Relaxed structures from a DFT study of SiF2N(CH3)2 adsorbed on Ru/Si-terminated CsCl-type RuSi(110)

They can include metastable forms and reference structures, such as a clean host or a free molecule. Learned potentials proposed many of the starting structures, and made any amorphous part.

A slab (C2F2H6NRu32Si33), relaxed in rev-vdW-DF2 with the first 32 atoms held:
76
Lattice="10.1525 0 0 -3.3842 9.5719 0 0 0 22.5" pbc="T T F"
Ru 0.846 1.196 6
Si 3.384 1.196 6
Ru 5.922 1.196 6
Si 8.46 1.196 6
Si 0 3.59 6
Ru 2.538 3.59 6
Si 5.076 3.59 6
Ru 7.614 3.59 6
Ru -0.846 5.982 6
Si 1.692 5.982 6
Ru 4.23 5.982 6
Si 6.768 5.982 6
Si -1.692 8.375 6
Ru 0.846 8.375 6
Si 3.384 8.375 6
Ru 5.922 8.375 6
Si 0 0 8.072
Ru 2.538 0 8.072
Si 5.076 0 8.072
Ru 7.614 0 8.072
Ru -0.846 2.393 8.072
Si 1.692 2.393 8.072
Ru 4.23 2.393 8.072
Si 6.768 2.393 8.072
Si -1.692 4.786 8.072
Ru 0.846 4.786 8.072
Si 3.384 4.786 8.072
Ru 5.922 4.786 8.072
Ru -2.538 7.179 8.072
Si 0 7.179 8.072
Ru 2.538 7.179 8.072
Si 5.076 7.179 8.072
Ru 0.824 1.21 10.113
Ru 5.919 1.196 10.086
Ru 2.502 3.613 10.123
Ru 7.634 3.574 10.114
Ru -0.812 5.956 10.123
Ru 4.222 5.98 10.086
Ru 0.847 8.367 10.086
Ru 5.924 8.372 10.086
Si 3.393 1.194 10.182
Si 8.443 1.17 10.156
Si 0.012 3.606 10.23
Si 5.079 3.588 10.179
Si 1.701 5.994 10.212
Si 6.762 5.99 10.182
Si -1.695 8.378 10.179
Si 3.387 8.379 10.17
Ru 7.622 0.011 12.114
Ru 4.244 2.404 12.124
Ru 5.9 4.793 12.12
Ru -2.533 7.196 12.124
Ru 2.565 7.215 12.129
Ru -0.832 9.554 12.12
Si 1.721 2.337 12.205
Ru -0.827 2.416 12.223
Si 3.384 4.806 12.233
Si 8.398 4.793 12.204
Si 0.018 7.186 12.231
Si 0.013 0.021 12.3
Si 5.08 0.029 12.28
Si 6.785 2.413 12.3
Ru 0.844 4.787 12.282
Si 5.102 7.192 12.28
Si -0.426 2.995 14.466
N 0.639 4.505 14.566
H 2.457 3.403 14.827
H -1.009 5.848 14.827
H 2.571 5.156 15.155
H 0.603 6.545 15.153
C 1.933 4.265 15.26
C -0.022 5.644 15.258
F 0.366 1.933 15.399
F 8.458 3.392 15.39
H 1.761 4.069 16.331
H -0.146 5.416 16.33

A slab (C2F2H6NRu32Si33), relaxed in rev-vdW-DF2 with the first 32 atoms held:
76
Lattice="10.1525 0 0 -3.3842 9.5719 0 0 0 22.5" pbc="T T F"
Ru 0.846 1.196 6
Si 3.384 1.196 6
Ru 5.922 1.196 6
Si 8.46 1.196 6
Si 0 3.59 6
Ru 2.538 3.59 6
Si 5.076 3.59 6
Ru 7.614 3.59 6
Ru -0.846 5.982 6
Si 1.692 5.982 6
Ru 4.23 5.982 6
Si 6.768 5.982 6
Si -1.692 8.375 6
Ru 0.846 8.375 6
Si 3.384 8.375 6
Ru 5.922 8.375 6
Si 0 0 8.072
Ru 2.538 0 8.072
Si 5.076 0 8.072
Ru 7.614 0 8.072
Ru -0.846 2.393 8.072
Si 1.692 2.393 8.072
Ru 4.23 2.393 8.072
Si 6.768 2.393 8.072
Si -1.692 4.786 8.072
Ru 0.846 4.786 8.072
Si 3.384 4.786 8.072
Ru 5.922 4.786 8.072
Ru -2.538 7.179 8.072
Si 0 7.179 8.072
Ru 2.538 7.179 8.072
Si 5.076 7.179 8.072
Ru 0.888 1.202 10.07
Ru 5.929 1.197 10.096
Ru 2.538 3.602 10.098
Ru 7.62 3.586 10.091
Ru -0.844 5.989 10.097
Ru 4.231 5.971 10.087
Ru 0.81 8.404 10.12
Ru 5.902 8.36 10.052
Si 3.402 1.218 10.172
Si 8.487 1.171 10.2
Si -0.001 3.588 10.183
Si 5.076 3.595 10.184
Si 1.694 5.978 10.185
Si 6.765 5.979 10.177
Si -1.739 8.376 10.192
Si 3.384 8.379 10.179
Ru -0.832 2.359 12.127
Ru 4.227 2.395 12.122
Ru 0.838 4.788 12.137
Ru 5.932 4.784 12.125
Ru 2.55 7.178 12.114
Ru 7.584 7.198 12.124
Ru 4.241 9.566 12.146
Si 1.657 2.362 12.211
Si 6.765 2.39 12.248
Si 0.019 7.184 12.242
Si 5.093 7.21 12.249
Ru -0.874 9.567 12.235
Si -1.688 4.782 12.273
Si 3.393 4.795 12.271
Si 1.686 9.551 12.283
Si 10.128 0.005 12.79
Si 2.178 0.052 14.539
N -3.076 9.562 14.772
H 7.047 7.434 14.914
H 0.055 2.092 15.018
H 5.496 8.242 15.284
H 8.765 1.102 15.383
F 2.572 1.359 15.406
C 6.59 8.308 15.403
C -0.292 1.156 15.474
F -0.709 8.419 15.494
H -0.003 1.144 16.535
H 6.853 8.3 16.471

A slab (C2F2H6NRu32Si33), relaxed in rev-vdW-DF2 with the first 32 atoms held:
76
Lattice="10.1525 0 0 -3.3842 9.5719 0 0 0 22.5" pbc="T T F"
Ru 0.846 1.196 6
Si 3.384 1.196 6
Ru 5.922 1.196 6
Si 8.46 1.196 6
Si 0 3.59 6
Ru 2.538 3.59 6
Si 5.076 3.59 6
Ru 7.614 3.59 6
Ru -0.846 5.982 6
Si 1.692 5.982 6
Ru 4.23 5.982 6
Si 6.768 5.982 6
Si -1.692 8.375 6
Ru 0.846 8.375 6
Si 3.384 8.375 6
Ru 5.922 8.375 6
Si 0 0 8.072
Ru 2.538 0 8.072
Si 5.076 0 8.072
Ru 7.614 0 8.072
Ru -0.846 2.393 8.072
Si 1.692 2.393 8.072
Ru 4.23 2.393 8.072
Si 6.768 2.393 8.072
Si -1.692 4.786 8.072
Ru 0.846 4.786 8.072
Si 3.384 4.786 8.072
Ru 5.922 4.786 8.072
Ru -2.538 7.179 8.072
Si 0 7.179 8.072
Ru 2.538 7.179 8.072
Si 5.076 7.179 8.072
Ru 0.839 1.196 10.096
Ru 5.88 1.191 10.07
Ru 2.574 3.561 10.12
Ru 7.634 3.605 10.052
Ru -0.846 5.994 10.087
Ru 4.228 5.976 10.097
Ru 0.846 8.363 10.098
Ru 5.917 8.378 10.091
Si 3.366 1.175 10.172
Si 8.434 1.221 10.199
Si 0 3.586 10.179
Si 5.122 3.589 10.192
Si 1.69 5.987 10.184
Si 6.772 5.986 10.177
Si -1.692 8.37 10.184
Si 3.385 8.376 10.183
Ru 7.601 0.033 12.126
Ru 9.295 2.399 12.145
Ru 0.834 4.786 12.114
Ru 5.952 4.767 12.125
Ru 2.546 7.176 12.137
Ru 7.605 7.181 12.125
Ru -0.843 9.57 12.122
Si 0.004 0.002 12.248
Si 5.111 0.03 12.21
Ru 4.258 2.397 12.236
Si 3.365 4.78 12.242
Si 1.698 2.414 12.283
Si 8.443 4.754 12.25
Si -0.009 7.169 12.271
Si 5.072 7.183 12.273
Si 6.793 2.389 12.788
Si 4.593 2.338 14.539
N 6.463 2.394 14.77
H 6.501 4.521 14.923
H 6.711 0.29 15.002
H 8.049 3.704 15.286
F 4.197 1.031 15.407
H 8.157 1.274 15.369
C 6.955 3.643 15.406
C 7.061 1.223 15.463
F 4.101 3.544 15.497
H 6.776 1.229 16.526
H 6.695 3.646 16.475

A slab (C2F2H6NRu32Si33), relaxed in rev-vdW-DF2 with the first 32 atoms held:
76
Lattice="10.1525 0 0 -3.3842 9.5719 0 0 0 22.5" pbc="T T F"
Ru 0.846 1.196 6
Si 3.384 1.196 6
Ru 5.922 1.196 6
Si 8.46 1.196 6
Si 0 3.59 6
Ru 2.538 3.59 6
Si 5.076 3.59 6
Ru 7.614 3.59 6
Ru -0.846 5.982 6
Si 1.692 5.982 6
Ru 4.23 5.982 6
Si 6.768 5.982 6
Si -1.692 8.375 6
Ru 0.846 8.375 6
Si 3.384 8.375 6
Ru 5.922 8.375 6
Si 0 0 8.072
Ru 2.538 0 8.072
Si 5.076 0 8.072
Ru 7.614 0 8.072
Ru -0.846 2.393 8.072
Si 1.692 2.393 8.072
Ru 4.23 2.393 8.072
Si 6.768 2.393 8.072
Si -1.692 4.786 8.072
Ru 0.846 4.786 8.072
Si 3.384 4.786 8.072
Ru 5.922 4.786 8.072
Ru -2.538 7.179 8.072
Si 0 7.179 8.072
Ru 2.538 7.179 8.072
Si 5.076 7.179 8.072
Ru 0.783 1.241 10.134
Ru 5.921 1.187 10.081
Ru 2.542 3.59 10.099
Ru 7.602 3.599 10.115
Ru 4.293 5.938 10.137
Ru -0.838 5.987 10.081
Ru 0.848 8.374 10.083
Ru 5.924 8.372 10.099
Si 3.372 1.195 10.173
Si 8.452 1.174 10.195
Si 0.018 3.605 10.195
Si 5.067 3.584 10.213
Si 1.704 5.984 10.18
Si 6.77 5.993 10.212
Si -1.694 8.388 10.172
Si 3.387 8.364 10.18
Ru 2.517 0.016 12.11
Si 6.711 2.316 12.104
Ru 4.212 2.351 12.128
Ru 0.873 4.802 12.131
Si -1.638 4.867 12.103
Ru -2.504 7.212 12.127
Ru 2.549 7.172 12.114
Ru 4.225 9.542 12.131
Si -0.011 0.054 12.305
Si 1.638 2.386 12.305
Ru 9.201 2.468 12.254
Ru 5.977 4.748 12.273
Si 3.413 4.782 12.268
Si 0.039 7.237 12.323
Si 5.091 7.154 12.268
Si 1.651 9.516 12.323
Si 8.257 3.138 14.378
N 6.702 4.24 14.451
H 5.325 2.615 14.713
H 7.784 6.077 14.707
C 5.59 3.568 15.19
H 4.707 4.223 15.18
C 6.971 5.514 15.186
H 6.061 6.131 15.174
F 7.813 1.907 15.332
F -0.88 3.967 15.329
H 5.885 3.371 16.234
H 7.255 5.304 16.23
